Relaxed structures from a DFT study of these cases, among others:
- the reaction Mg* + F* + HBr(g) → MgBr* + HF(g) at a top Mg atom (originally bonded to 5 F) on MgF2(110)
- the reaction MgBr* + F* → Mg vacancy + MgFBr(g) at a top Mg atom (originally bonded to 5 F) on MgF2(110)
- the reaction Mg* + 2 F* → Mg vacancy + MgF2(g) at a top Mg atom (originally bonded to 5 F) on MgF2(110)
- the reaction Mg* + 2 F* + HBr(g) → Mg vacancy + MgFBr(g) + HF(g) at a top Mg atom (originally bonded to 5 F) on MgF2(110)
- the vacancy left by removing a top Mg atom (originally bonded to 5 F) and 2 F on MgF2(110)
- the etch reaction MgF2(s) + HBr(g) → MgFBr(g) + HF(g) of bulk MgF2 (P42/mnm)
- the reaction Mg* + F* + SiBr4(g) → MgBr* + SiFBr3(g) at a top Mg atom (originally bonded to 5 F) on MgF2(110)
- the reaction Mg* + 2 F* + SiBr4(g) → Mg vacancy + MgFBr(g) + SiFBr3(g) at a top Mg atom (originally bonded to 5 F) on MgF2(110)

They can include metastable forms and reference structures, such as a clean host or a free molecule. Learned potentials proposed many of the starting structures, and made any amorphous part.

A slab (1 Br, 95 F and 48 Mg atoms), relaxed in r2SCAN+rVV10 with the first 40 atoms held:
144
Lattice="13.0206 0 0 6.5103 12.1487 0 0 0 30" pbc="T T F"
F 0.002 -0.001 6
F 6.512 -0.001 6
F 6.512 3.036 6
F 13.023 3.036 6
F 6.512 6.074 6
F 13.022 6.073 6
F 6.512 9.111 6
F 13.022 9.111 6
Mg 6.51 1.518 7.135
Mg 13.02 1.518 7.135
Mg 6.51 4.555 7.135
Mg 13.02 4.555 7.135
Mg 6.51 7.592 7.135
Mg 13.02 7.592 7.135
Mg 6.51 10.629 7.135
Mg 13.02 10.629 7.135
F 2.028 1.517 7.167
F 4.482 1.518 7.162
F 8.538 1.517 7.167
F 10.992 1.518 7.162
F 4.481 4.555 7.162
F 8.538 4.554 7.167
F 10.992 4.554 7.162
F 15.048 4.555 7.167
F 4.481 7.592 7.163
F 8.538 7.591 7.167
F 10.992 7.591 7.162
F 15.048 7.592 7.167
F 8.538 10.629 7.167
F 10.992 10.629 7.162
F 15.048 10.629 7.167
F 17.503 10.629 7.162
Mg 3.255 -0.001 7.346
Mg 9.765 -0.001 7.346
Mg 3.255 3.036 7.346
Mg 9.765 3.036 7.346
Mg 3.255 6.074 7.346
Mg 9.765 6.073 7.346
Mg 9.765 9.11 7.346
Mg 16.275 9.111 7.346
F 6.495 3.038 8.543
F 6.49 6.075 8.548
F 13.004 9.11 8.548
F 13.007 12.147 8.544
F 13.009 0.001 8.559
F 13.009 3.036 8.559
F 13.004 6.071 8.551
F 6.495 9.115 8.55
F 3.289 0.006 9.273
F 9.805 0 9.257
F 3.289 3.029 9.272
F 9.805 3.035 9.257
F 3.283 6.066 9.256
F 9.805 6.072 9.254
F 9.792 9.119 9.257
F 16.317 9.111 9.255
Mg 0.033 0.006 10.549
F 1.322 1.518 10.497
F 7.826 1.517 10.47
Mg 9.78 1.518 10.529
Mg 6.54 3.042 10.515
Mg 13.052 3.031 10.549
Mg 3.261 4.552 10.541
F 7.823 4.566 10.468
Mg 9.778 4.556 10.528
F 14.327 4.556 10.502
Mg 6.525 6.077 10.529
Mg 13.034 6.071 10.531
F 7.818 7.594 10.483
Mg 9.772 7.592 10.519
F 14.33 7.588 10.482
Mg 16.284 7.592 10.52
Mg 6.526 9.112 10.53
Mg 13.036 9.108 10.528
F 7.819 10.63 10.505
Mg 9.773 10.633 10.544
F 14.335 10.617 10.469
Mg 16.291 10.628 10.53
Mg 13.05 12.143 10.516
Mg 3.28 1.518 10.576
F 5.238 1.518 10.575
F 11.741 1.516 10.594
F 11.739 4.541 10.59
F 5.223 4.551 10.577
F 5.222 7.595 10.562
F 11.733 7.589 10.563
F 11.736 10.633 10.576
F 18.252 10.644 10.59
F 9.715 3.039 11.798
F 3.19 3.053 11.844
F 9.73 6.078 11.796
F 16.248 6.087 11.795
F 9.74 9.096 11.795
F 16.239 9.105 11.795
F 9.704 12.132 11.847
F 16.226 12.146 11.796
F 6.673 3.073 12.487
F 6.611 6.09 12.509
F 13.105 6.072 12.513
F 6.598 9.112 12.512
F 13.125 9.095 12.509
F 13.183 12.113 12.487
F 0.15 0.048 12.555
F 13.168 2.989 12.551
F 4.591 1.522 13.455
F 10.978 1.517 13.739
Mg 9.79 3.047 13.707
Mg 9.791 6.071 13.706
Mg 16.281 6.105 13.704
Mg 9.77 9.08 13.705
Mg 16.302 9.112 13.707
F 17.536 10.609 13.744
Mg 16.301 12.135 13.706
Mg 6.55 1.519 13.847
Mg 3.474 3.11 13.762
F 11.024 4.574 13.751
F 4.573 4.672 13.788
F 11.084 10.508 13.786
Mg 9.995 12.076 13.765
Mg 6.57 4.581 13.92
Mg 13.064 4.553 13.92
F 15.116 4.555 13.947
F 4.515 7.604 13.85
Mg 6.536 7.598 13.931
F 8.563 7.575 13.938
F 11.025 7.581 13.858
Mg 13.049 7.586 13.934
F 15.077 7.608 13.941
Mg 6.556 10.631 13.921
Mg 13.081 10.604 13.918
F 8.562 1.515 13.998
Mg 12.922 1.517 13.99
F 8.58 4.548 14.002
F 8.607 10.63 13.951
F 15.091 10.637 14.004
F 6.316 0.012 14.988
F 6.331 3.024 14.991
F 12.739 3.07 15.06
F 6.53 6.086 15.071
F 13.029 6.063 15.06
F 6.507 9.119 15.059
F 13.05 9.103 15.07
F 19.247 12.112 15.063
Br 2.326 1.518 15.353

A slab (1 Br, 95 F and 48 Mg atoms), relaxed in r2SCAN+rVV10 with the first 40 atoms held:
144
Lattice="13.0206 0 0 6.5103 12.1487 0 0 0 30" pbc="T T F"
F 0.002 -0.001 6
F 6.512 -0.001 6
F 6.512 3.036 6
F 13.023 3.036 6
F 6.512 6.074 6
F 13.022 6.073 6
F 6.512 9.111 6
F 13.022 9.111 6
Mg 6.51 1.518 7.135
Mg 13.02 1.518 7.135
Mg 6.51 4.555 7.135
Mg 13.02 4.555 7.135
Mg 6.51 7.592 7.135
Mg 13.02 7.592 7.135
Mg 6.51 10.629 7.135
Mg 13.02 10.629 7.135
F 2.028 1.517 7.167
F 4.482 1.518 7.162
F 8.538 1.517 7.167
F 10.992 1.518 7.162
F 4.481 4.555 7.162
F 8.538 4.554 7.167
F 10.992 4.554 7.162
F 15.048 4.555 7.167
F 4.481 7.592 7.163
F 8.538 7.591 7.167
F 10.992 7.591 7.162
F 15.048 7.592 7.167
F 8.538 10.629 7.167
F 10.992 10.629 7.162
F 15.048 10.629 7.167
F 17.503 10.629 7.162
Mg 3.255 -0.001 7.346
Mg 9.765 -0.001 7.346
Mg 3.255 3.036 7.346
Mg 9.765 3.036 7.346
Mg 3.255 6.074 7.346
Mg 9.765 6.073 7.346
Mg 9.765 9.11 7.346
Mg 16.275 9.111 7.346
F 6.497 3.038 8.537
F 6.495 6.073 8.543
F 6.484 9.113 8.548
F 12.99 9.111 8.547
F 13.01 12.146 8.54
F 13.01 0.002 8.559
F 13.004 3.034 8.56
F 13.006 6.067 8.553
F 3.293 0.013 9.271
F 9.807 0.002 9.258
F 3.299 3.031 9.285
F 9.812 3.036 9.258
F 3.29 6.058 9.256
F 9.808 6.07 9.256
F 9.804 9.109 9.254
F 16.323 9.121 9.252
Mg 0.042 0.006 10.55
F 1.327 1.527 10.506
F 7.832 1.519 10.463
Mg 9.786 1.519 10.528
Mg 6.544 3.041 10.497
F 14.335 4.543 10.508
F 7.832 4.562 10.459
Mg 9.787 4.555 10.528
Mg 6.538 6.083 10.515
Mg 13.05 6.068 10.536
F 7.822 7.605 10.464
Mg 9.775 7.587 10.524
F 14.323 7.601 10.465
Mg 16.278 7.598 10.503
Mg 6.516 9.112 10.53
Mg 13.027 9.106 10.529
F 7.811 10.616 10.484
Mg 9.765 10.625 10.524
F 14.336 10.61 10.457
Mg 16.289 10.633 10.53
Mg 13.057 12.137 10.507
Mg 3.286 1.524 10.603
F 5.25 1.512 10.574
F 11.744 1.515 10.6
Mg 13.054 3.03 10.552
Mg 3.271 4.546 10.574
F 11.745 4.545 10.596
F 5.24 4.559 10.589
F 5.221 7.589 10.567
F 11.733 7.578 10.577
F 11.731 10.637 10.58
F 18.248 10.65 10.596
F 9.699 0.005 11.804
F 9.724 3.038 11.804
F 9.714 6.07 11.804
F 16.184 6.119 11.771
F 9.739 9.093 11.796
F 16.24 9.112 11.793
F 9.639 12.098 11.818
F 3.257 3.054 11.891
F 6.711 3.063 12.477
F 6.694 6.116 12.489
F 13.143 6.061 12.52
F 6.583 9.11 12.514
F 13.107 9.095 12.512
F 13.235 12.091 12.476
F 0.153 0.043 12.556
F 13.152 2.99 12.561
F 4.604 1.372 13.33
F 4.605 4.815 13.568
Mg 9.826 3.051 13.711
Mg 9.77 6.06 13.716
Mg 16.228 6.122 13.675
Mg 9.78 9.068 13.706
Mg 16.308 9.124 13.703
Mg 9.911 12.051 13.727
Mg 16.257 12.147 13.713
Mg 6.525 1.488 13.79
F 10.97 1.496 13.769
Mg 3.774 3.104 13.833
Mg 6.551 4.603 13.84
F 11.027 4.587 13.772
F 4.502 7.606 13.844
F 11.021 7.56 13.85
F 11.069 10.526 13.796
F 17.522 10.639 13.764
Mg 13.123 4.537 13.938
Mg 6.528 7.596 13.934
Mg 13.042 7.582 13.934
F 15.06 7.642 13.945
Mg 6.539 10.627 13.924
Mg 13.068 10.6 13.927
Mg 12.937 1.517 13.993
F 8.533 1.569 14.029
F 8.558 4.507 14.037
F 15.189 4.525 14.009
F 8.562 7.575 13.972
F 8.583 10.592 13.951
F 15.079 10.629 14.015
F 5.823 3.033 14.8
F 6.391 0.03 14.993
F 12.731 3.061 15.071
F 6.531 6.052 15.053
F 13.057 6.059 15.063
F 6.474 9.113 15.063
F 13.002 9.098 15.076
F 19.302 12.116 15.072
Br 2.388 1.551 15.325

A slab (1 Br, 95 F and 48 Mg atoms), relaxed in r2SCAN+rVV10 with the first 40 atoms held:
144
Lattice="13.0206 0 0 6.5103 12.1487 0 0 0 30" pbc="T T F"
F 0.002 -0.001 6
F 6.512 -0.001 6
F 6.512 3.036 6
F 13.023 3.036 6
F 6.512 6.074 6
F 13.022 6.073 6
F 6.512 9.111 6
F 13.022 9.111 6
Mg 6.51 1.518 7.135
Mg 13.02 1.518 7.135
Mg 6.51 4.555 7.135
Mg 13.02 4.555 7.135
Mg 6.51 7.592 7.135
Mg 13.02 7.592 7.135
Mg 6.51 10.629 7.135
Mg 13.02 10.629 7.135
F 2.028 1.517 7.167
F 4.482 1.518 7.162
F 8.538 1.517 7.167
F 10.992 1.518 7.162
F 4.481 4.555 7.162
F 8.538 4.554 7.167
F 10.992 4.554 7.162
F 15.048 4.555 7.167
F 4.481 7.592 7.163
F 8.538 7.591 7.167
F 10.992 7.591 7.162
F 15.048 7.592 7.167
F 8.538 10.629 7.167
F 10.992 10.629 7.162
F 15.048 10.629 7.167
F 17.503 10.629 7.162
Mg 3.255 -0.001 7.346
Mg 9.765 -0.001 7.346
Mg 3.255 3.036 7.346
Mg 9.765 3.036 7.346
Mg 3.255 6.074 7.346
Mg 9.765 6.073 7.346
Mg 9.765 9.11 7.346
Mg 16.275 9.111 7.346
F 6.513 3.038 8.545
F 13.012 3.051 8.528
F 6.513 6.076 8.544
F 6.511 9.113 8.546
F 13.019 9.099 8.534
F 6.512 12.139 8.544
F 13.021 12.143 8.545
F 13.014 6.077 8.555
F 3.255 0.002 9.259
F 9.786 3.043 9.261
F 3.236 3.064 9.28
F 9.799 6.075 9.261
F 16.244 6.052 9.282
F 9.786 9.112 9.262
F 16.255 9.1 9.263
F 16.271 12.139 9.257
Mg 6.51 0.016 10.53
F 1.292 1.493 10.498
Mg 3.257 1.527 10.547
F 5.218 1.521 10.517
F 7.818 1.519 10.509
Mg 9.765 1.512 10.531
F 11.713 1.488 10.466
Mg 6.51 3.042 10.526
Mg 13.02 2.999 10.465
F 5.218 4.56 10.545
F 7.821 4.56 10.509
Mg 9.767 4.554 10.535
Mg 6.51 6.077 10.522
Mg 13.023 6.078 10.516
F 5.215 7.597 10.517
F 7.822 7.601 10.506
Mg 9.767 7.599 10.53
Mg 16.276 7.582 10.547
Mg 6.51 9.104 10.528
Mg 13.018 9.143 10.478
F 7.812 10.616 10.535
Mg 9.766 10.637 10.535
F 11.721 10.644 10.501
F 14.318 10.643 10.512
Mg 16.275 10.625 10.534
F 18.229 10.617 10.527
Mg 6.509 12.13 10.53
F 11.735 4.564 10.578
F 14.286 4.555 10.595
F 11.734 7.596 10.57
F 14.291 7.599 10.586
Mg 3.255 4.55 10.671
F 9.798 3.036 11.816
F 9.783 6.083 11.806
F 16.269 6.151 11.849
F 9.799 9.107 11.823
F 16.247 9.117 11.814
F 9.769 12.137 11.811
F 16.277 12.145 11.813
F 3.243 2.958 11.854
F 12.896 2.873 12.414
F 6.505 0.013 12.522
F 6.607 3.01 12.488
F 6.61 6.116 12.485
F 6.509 9.106 12.511
F 12.991 9.229 12.453
F 19.512 12.122 12.521
F 12.915 6.118 12.656
F 14.912 4.558 13.395
F 4.559 4.546 13.49
Mg 13.01 4.375 13.602
Mg 3.246 0.046 13.724
Mg 9.766 3.024 13.732
Mg 9.721 6.084 13.709
Mg 13.013 7.774 13.7
Mg 9.761 9.139 13.739
Mg 16.26 9.072 13.729
Mg 16.267 12.128 13.729
F 1.998 1.53 13.922
F 4.477 1.536 13.928
F 8.542 1.505 13.905
F 10.986 1.503 13.937
Mg 6.496 1.552 13.935
Mg 3.239 3.119 13.89
F 8.566 4.544 13.894
Mg 6.499 4.559 13.872
F 11.034 4.608 13.916
Mg 3.264 5.99 13.859
F 4.456 7.586 13.912
Mg 6.49 7.586 13.922
F 8.56 7.622 13.909
F 14.961 7.56 13.912
Mg 6.5 10.608 13.933
F 15.029 10.604 13.912
F 17.485 10.603 13.905
F 8.536 10.652 13.897
F 10.99 10.651 13.928
Mg 13.017 1.462 13.952
F 11.031 7.567 13.962
Mg 13.011 10.702 13.952
F 6.522 3.075 15.04
F 12.987 3.093 14.957
F 6.545 6.06 15.022
F 12.989 9.1 15.017
F 6.53 0.04 15.091
F 6.525 9.096 15.064
F 19.5 12.113 15.089
Br 3.031 4.681 16.092

A slab (1 Br, 95 F and 48 Mg atoms), relaxed in r2SCAN+rVV10 with the first 40 atoms held:
144
Lattice="13.0206 0 0 6.5103 12.1487 0 0 0 30" pbc="T T F"
F 0.002 -0.001 6
F 6.512 -0.001 6
F 6.512 3.036 6
F 13.023 3.036 6
F 6.512 6.074 6
F 13.022 6.073 6
F 6.512 9.111 6
F 13.022 9.111 6
Mg 6.51 1.518 7.135
Mg 13.02 1.518 7.135
Mg 6.51 4.555 7.135
Mg 13.02 4.555 7.135
Mg 6.51 7.592 7.135
Mg 13.02 7.592 7.135
Mg 6.51 10.629 7.135
Mg 13.02 10.629 7.135
F 2.028 1.517 7.167
F 4.482 1.518 7.162
F 8.538 1.517 7.167
F 10.992 1.518 7.162
F 4.481 4.555 7.162
F 8.538 4.554 7.167
F 10.992 4.554 7.162
F 15.048 4.555 7.167
F 4.481 7.592 7.163
F 8.538 7.591 7.167
F 10.992 7.591 7.162
F 15.048 7.592 7.167
F 8.538 10.629 7.167
F 10.992 10.629 7.162
F 15.048 10.629 7.167
F 17.503 10.629 7.162
Mg 3.255 -0.001 7.346
Mg 9.765 -0.001 7.346
Mg 3.255 3.036 7.346
Mg 9.765 3.036 7.346
Mg 3.255 6.074 7.346
Mg 9.765 6.073 7.346
Mg 9.765 9.11 7.346
Mg 16.275 9.111 7.346
F 6.514 3.022 8.528
F 13.014 3.034 8.545
F 6.505 6.082 8.544
F 13.016 6.078 8.545
F 6.507 9.109 8.546
F 13.019 9.123 8.534
F 19.524 12.146 8.544
F 13.024 12.145 8.555
F 3.289 0.02 9.282
F 3.276 3.008 9.28
F 9.747 3.03 9.261
F 3.258 6.07 9.259
F 9.772 6.082 9.257
F 9.789 9.122 9.263
F 16.257 9.109 9.262
F 16.245 12.146 9.261
F 1.293 1.512 10.543
Mg 9.765 1.519 10.534
F 11.71 1.512 10.51
Mg 13.021 3.031 10.525
Mg 6.511 3.074 10.465
Mg 3.254 4.545 10.547
F 5.219 4.579 10.499
F 7.818 4.584 10.465
Mg 9.766 4.561 10.531
F 11.713 4.554 10.511
F 14.313 4.552 10.516
Mg 6.512 6.091 10.531
Mg 13.021 6.056 10.53
F 5.209 7.605 10.536
F 7.813 7.604 10.525
Mg 9.767 7.596 10.534
F 11.724 7.577 10.512
F 14.32 7.577 10.5
Mg 16.276 7.584 10.535
Mg 6.511 9.117 10.528
Mg 13.023 9.078 10.477
F 7.806 10.624 10.516
Mg 9.765 10.64 10.547
Mg 16.275 10.622 10.529
F 18.22 10.62 10.507
Mg 6.51 12.145 10.522
Mg 13.018 12.143 10.516
F 5.245 1.517 10.597
F 7.796 1.509 10.576
F 11.75 10.622 10.587
F 14.307 10.625 10.568
Mg 3.255 1.522 10.672
F 9.732 3.036 11.815
F 9.763 6.076 11.813
F 16.272 6.084 11.81
F 9.794 9.104 11.815
F 16.242 9.114 11.823
F 9.774 12.07 11.85
F 16.258 12.138 11.806
F 3.269 3.115 11.855
F 6.636 3.2 12.414
F 12.924 3.063 12.487
F 6.53 6.1 12.521
F 13.026 6.059 12.521
F 13.05 8.992 12.452
F 6.513 9.115 12.511
F 19.431 12.105 12.484
F 13.127 12.103 12.654
F 4.62 1.512 13.4
F 1.95 1.527 13.484
Mg 6.521 1.697 13.6
Mg 9.766 3.049 13.732
Mg 3.265 6.026 13.724
Mg 9.774 6.093 13.73
Mg 16.281 9.082 13.739
Mg 9.782 9.15 13.729
Mg 13.029 10.447 13.699
Mg 16.321 12.138 13.708
Mg 3.246 0.084 13.861
F 8.498 1.465 13.916
F 10.965 1.528 13.894
Mg 13.033 1.513 13.872
Mg 3.269 2.955 13.891
F 4.513 4.543 13.922
Mg 13.034 4.52 13.935
F 15.054 4.538 13.927
F 8.545 4.569 13.938
F 10.989 4.568 13.904
F 4.485 7.569 13.897
Mg 6.521 7.613 13.933
F 8.557 7.619 13.905
F 11.012 7.617 13.912
F 15.051 7.57 13.928
Mg 6.531 10.634 13.922
F 8.565 10.636 13.912
F 17.482 10.599 13.91
F 11.081 10.663 13.916
Mg 6.513 4.61 13.953
Mg 13.031 7.519 13.952
F 15.01 10.655 13.962
F 12.992 0.012 15.021
F 6.544 2.977 14.957
F 13.008 2.998 15.04
F 13.054 9.121 15.016
F 13.001 6.032 15.091
F 6.542 6.108 15.089
F 6.495 9.125 15.064
Br 3.458 1.404 16.093

A molecule (1 Br, 1 F and 1 Mg atoms), relaxed in r2SCAN+rVV10:
3
pbc="F F F"
Mg 0.042 -0.006 -0.186
F 0.424 -0.069 -1.884
Br -0.466 0.076 2.07
